Relaxed crystal structures

La2Ge2Te (R-3m), relaxed in r2SCAN+rVV10:
{"group": "R-3m", "cell": {"a": 4.412, "c": 24.803}, "sites": [["La", "6c", 0, 0, 0.4178], ["Ge", "6c", 0, 0, 0.1716], ["Te", "3a", 0, 0, 0]]}

Ru2AlGe2 (P-4c2), relaxed in r2SCAN+rVV10:
{"group": "P-4c2", "cell": {"a": 5.759, "c": 9.097}, "sites": [["Ru", "2c", 0, 0, 0], ["Ru", "2b", 0.5, 0.5, 0.25], ["Ru", "4i", 0, 0.5, 0.1279], ["Al", "4e", 0.1721, 0.1721, 0.25], ["Ge", "8j", 0.3443, 0.2074, 0.5904]]}

Co2AlGe2 (P3m1), relaxed in r2SCAN+rVV10:
{"group": "P3m1", "cell": {"a": 3.928, "c": 4.871}, "sites": [["Ge", "1a", 0, 0, 0], ["Co", "1b", "1/3", "2/3", 0.1746], ["Al", "1b", "1/3", "2/3", 0.6666], ["Co", "1c", "2/3", "1/3", 0.8801], ["Ge", "1c", "2/3", "1/3", 0.3867]]}

Co2AlGe2 (P-3m1), relaxed in r2SCAN+rVV10:
{"group": "P-3m1", "cell": {"a": 4.009, "c": 4.712}, "sites": [["Al", "1a", 0, 0, 0], ["Co", "2d", "1/3", "2/3", 0.1568], ["Ge", "2d", "1/3", "2/3", 0.6563]]}

Co2AlGe2 (P3m1), relaxed in LDA:
{"group": "P3m1", "cell": {"a": 3.899, "c": 4.826}, "sites": [["Ge", "1a", 0, 0, 0], ["Co", "1b", "1/3", "2/3", 0.1704], ["Al", "1b", "1/3", "2/3", 0.6634], ["Co", "1c", "2/3", "1/3", 0.8768], ["Ge", "1c", "2/3", "1/3", 0.383]]}

Ir2AlGe2 (P3m1), relaxed in r2SCAN+rVV10:
{"group": "P3m1", "cell": {"a": 4.09, "c": 5.396}, "sites": [["Ge", "1a", 0, 0, 0], ["Ir", "1b", "1/3", "2/3", 0.2041], ["Al", "1b", "1/3", "2/3", 0.6672], ["Ir", "1c", "2/3", "1/3", 0.8615], ["Ge", "1c", "2/3", "1/3", 0.398]]}

Rh2AlGe2 (P3m1), relaxed in r2SCAN+rVV10:
{"group": "P3m1", "cell": {"a": 4.105, "c": 5.261}, "sites": [["Ge", "1a", 0, 0, 0], ["Rh", "1b", "1/3", "2/3", 0.1873], ["Al", "1b", "1/3", "2/3", 0.6628], ["Rh", "1c", "2/3", "1/3", 0.8641], ["Ge", "1c", "2/3", "1/3", 0.39]]}

Ni2AlGe2 (P3m1), relaxed in r2SCAN+rVV10:
{"group": "P3m1", "cell": {"a": 3.985, "c": 4.962}, "sites": [["Ge", "1a", 0, 0, 0], ["Ni", "1b", "1/3", "2/3", 0.1955], ["Al", "1b", "1/3", "2/3", 0.6782], ["Ni", "1c", "2/3", "1/3", 0.8776], ["Ge", "1c", "2/3", "1/3", 0.3915]]}

Fe2AlGe2 (P3m1), relaxed in r2SCAN+rVV10:
{"group": "P3m1", "cell": {"a": 4.068, "c": 4.94}, "sites": [["Ge", "1a", 0, 0, 0], ["Fe", "1b", "1/3", "2/3", 0.1669], ["Al", "1b", "1/3", "2/3", 0.6662], ["Fe", "1c", "2/3", "1/3", 0.9089], ["Ge", "1c", "2/3", "1/3", 0.4103]]}

Co2AlGe2 (P-4c2), relaxed in r2SCAN+rVV10:
{"group": "P-4c2", "cell": {"a": 5.492, "c": 8.836}, "sites": [["Co", "2c", 0, 0, 0], ["Co", "2b", 0.5, 0.5, 0.25], ["Co", "4i", 0, 0.5, 0.1209], ["Al", "4e", 0.1763, 0.1763, 0.25], ["Ge", "8j", 0.3421, 0.2137, 0.5899]]}

Co2Al2Ge (P-4c2), relaxed in r2SCAN+rVV10:
{"group": "P-4c2", "cell": {"a": 5.51, "c": 8.522}, "sites": [["Co", "2c", 0, 0, 0], ["Co", "2b", 0.5, 0.5, 0.25], ["Co", "4i", 0, 0.5, 0.1427], ["Ge", "4e", 0.1786, 0.1786, 0.25], ["Al", "8j", 0.3501, 0.2148, 0.5824]]}

Co2AlGe2 (P-3m1), relaxed in r2SCAN+rVV10:
{"group": "P-3m1", "cell": {"a": 3.934, "c": 9.727}, "sites": [["Ge", "1a", 0, 0, 0], ["Ge", "1b", 0, 0, 0.5], ["Co", "2d", "1/3", "2/3", 0.0734], ["Al", "2d", "1/3", "2/3", 0.3231], ["Co", "2d", "1/3", "2/3", 0.5734], ["Ge", "2d", "1/3", "2/3", 0.8164]]}

Co2AlGe2 (P2/m), relaxed in r2SCAN+rVV10:
{"group": "P2/m", "cell": {"a": 6.832, "b": 3.938, "c": 4.852, "beta": 90.41}, "sites": [["Ge", "1a", 0, 0, 0], ["Ge", "1e", 0.5, 0.5, 0], ["Co", "2m", 0.3296, 0, 0.151], ["Al", "2m", 0.3362, 0, 0.6476], ["Co", "2n", 0.8397, 0.5, 0.145], ["Ge", "2n", 0.825, 0.5, 0.6355]]}

Co2AlGe2 (P4/nmm), relaxed in r2SCAN+rVV10:
{"group": "P4/nmm", "origin": 1, "cell": {"a": 3.98, "c": 8.481}, "sites": [["Al", "2b", 0, 0, 0.5], ["Ge", "4f", 0, 0, 0.178], ["Co", "2c", 0, 0.5, 0.0052], ["Co", "2c", 0, 0.5, 0.3222]]}
